Relaxed structures: LaAl0.5Sc0.5O3/SrHf0.25Sn0.75O3 on Ba0.5Pb0.5Zr0.5Ge0.5O3(001)

Each layer is strained to the substrate's lattice, and an alloy is one ordered cell. In a superlattice, the layers' middles were held while the interfaces relaxed.

Bulk SrHf0.25Sn0.75O3, strained in its (001) plane, started from a⁻a⁻c⁺ tilts (SrHf0.25Sn0.75O3), relaxed in r2SCAN:
{"group": "P-1", "cell": {"a": 5.691, "b": 5.691, "c": 8.158, "alpha": 90.02, "beta": 90.15, "gamma": 90.0}, "sites": [["Hf", "1a", 0, 0, 0], ["O", "2i", 0.0107, 0.9397, 0.7487], ["O", "2i", 0.2152, 0.2854, 0.5351], ["O", "2i", 0.2154, 0.287, 0.968], ["O", "2i", 0.2849, 0.785, 0.4657], ["O", "2i", 0.2866, 0.7842, 0.0318], ["O", "2i", 0.4867, 0.4345, 0.251], ["Sn", "1b", 0, 0, 0.5], ["Sn", "1e", 0.5, 0.5, 0], ["Sn", "1h", 0.5, 0.5, 0.5], ["Sr", "2i", 0.0262, 0.504, 0.2511], ["Sr", "2i", 0.4751, 0.0061, 0.7485]]}

Bulk SrHf0.25Sn0.75O3, strained in its (001) plane, started from a⁻a⁻c⁻ tilts (SrHf0.25Sn0.75O3), relaxed in r2SCAN:
{"group": "P-1", "cell": {"a": 5.691, "b": 5.691, "c": 8.197, "alpha": 90.23, "beta": 90.25, "gamma": 90.0}, "sites": [["Hf", "1a", 0, 0, 0], ["O", "2i", 0.0294, 0.9711, 0.7487], ["O", "2i", 0.2036, 0.2965, 0.4997], ["O", "2i", 0.2072, 0.7049, 0.0263], ["O", "2i", 0.294, 0.7937, 0.4713], ["O", "2i", 0.2974, 0.2051, 0.9999], ["O", "2i", 0.4669, 0.5327, 0.7491], ["Sn", "1b", 0, 0, 0.5], ["Sn", "1e", 0.5, 0.5, 0], ["Sn", "1h", 0.5, 0.5, 0.5], ["Sr", "2i", 0.0032, 0.503, 0.746], ["Sr", "2i", 0.4948, 0.9953, 0.7511]]}

A superlattice of the two layers (6 Al, 3 Hf, 11 La, 72 O, 5 Sc, 10 Sn and 13 Sr atoms), relaxed in r2SCAN:
120
Lattice="5.691 0 0 0 5.691 0 -0.0106 0.0688 47.7009" pbc="T T T"
O 4.204 1.294 0.285
O 4.388 4.206 0.287
O 0.378 0.071 1.8
La 5.654 2.714 1.876
La 2.838 5.569 1.882
O 2.427 2.919 1.97
O 4.035 1.305 3.519
O 4.368 4.045 3.528
Sc 5.673 0.006 3.819
Al 2.859 2.85 3.84
O 1.317 1.653 4.117
O 1.653 4.393 4.119
O 3.281 2.753 5.677
La 2.811 0.164 5.759
La 0.03 3.013 5.77
O 5.253 5.595 5.856
O 1.205 1.54 7.385
O 1.52 4.482 7.395
Sc 2.845 2.845 7.705
Al -0.001 5.691 7.705
O 4.17 1.209 8.015
O 4.485 4.151 8.025
O 0.442 0.095 9.54
La 5.661 2.681 9.627
La 2.874 5.527 9.636
O 2.402 2.941 9.723
O 4.05 1.305 11.238
O 4.365 4.054 11.248
Al 2.845 2.845 11.558
Sc -0.001 5.691 11.558
O 1.324 1.637 11.868
O 1.639 4.386 11.877
O 3.287 2.75 13.392
La 2.815 0.164 13.48
La 0.028 3.01 13.488
O 5.247 5.596 13.576
O 1.196 1.55 15.081
O 1.522 4.492 15.101
Sc 2.843 2.85 15.411
Al -0.003 5.698 15.406
O 4.163 1.206 15.718
O 4.483 4.157 15.73
O 0.438 0.104 17.233
La 5.664 2.7 17.332
O 2.409 2.917 17.413
La 2.878 5.543 17.353
O 4.087 1.368 18.967
O 4.314 4.084 18.964
Sc 0.009 5.693 19.237
Al 2.817 2.843 19.261
O 1.321 1.629 19.547
O 1.554 4.305 19.526
Sr 2.826 0.129 21.122
La 0.018 2.993 21.087
O 3.277 2.794 21.177
O 5.314 5.549 21.259
O 1.174 1.674 22.9
O 1.625 4.458 22.951
Sn 2.846 2.838 23.212
Hf 5.675 5.683 23.251
O 4.029 1.204 23.507
O 4.482 4.027 23.523
O 0.361 0.083 25.296
Sr 5.652 2.699 25.302
O 2.457 2.913 25.268
Sr 2.87 5.528 25.298
O 4.065 1.235 27.023
O 4.457 4.085 27.02
Sn 2.84 2.852 27.308
Sn -0.001 5.702 27.316
O 1.221 1.632 27.604
O 1.62 4.473 27.596
Sr 2.819 0.167 29.344
O 3.218 2.79 29.338
Sr 0.03 3.007 29.345
O 5.34 5.644 29.337
O 1.223 1.657 31.126
O 1.628 4.491 31.125
Sn 2.84 2.872 31.386
Hf -0.005 5.717 31.386
O 4.053 1.253 31.647
O 4.458 4.087 31.646
O 0.337 0.093 33.436
Sr 5.651 2.736 33.437
O 2.467 2.953 33.433
Sr 2.862 5.574 33.434
O 4.06 1.261 35.178
O 4.461 4.106 35.185
Sn 2.839 2.883 35.465
Sn -0.007 5.728 35.465
O 1.217 1.659 35.745
O 1.618 4.504 35.751
Sr 2.816 0.191 37.495
O 3.211 2.812 37.496
Sr 0.027 3.029 37.492
O 5.341 5.672 37.493
O 1.216 1.682 39.3
O 1.631 4.517 39.299
Sn 2.839 2.893 39.551
Hf -0.009 5.738 39.57
O 4.042 1.267 39.813
O 4.462 4.099 39.812
O 0.314 0.11 41.631
Sr 5.647 2.757 41.63
O 2.476 2.971 41.608
Sr 2.855 5.599 41.623
O 4.045 1.267 43.39
O 4.465 4.121 43.4
Sn 2.832 2.9 43.636
Sn 5.679 5.751 43.705
O 1.201 1.696 43.926
O 1.624 4.531 43.935
Sr 2.822 0.173 45.705
O 3.21 2.841 45.662
Sr 0.024 3.047 45.705
O 5.352 5.698 45.762
O 1.264 1.568 47.456
O 1.481 4.48 47.466
Al 0.031 0.073 47.62
Sn 2.816 2.91 47.643
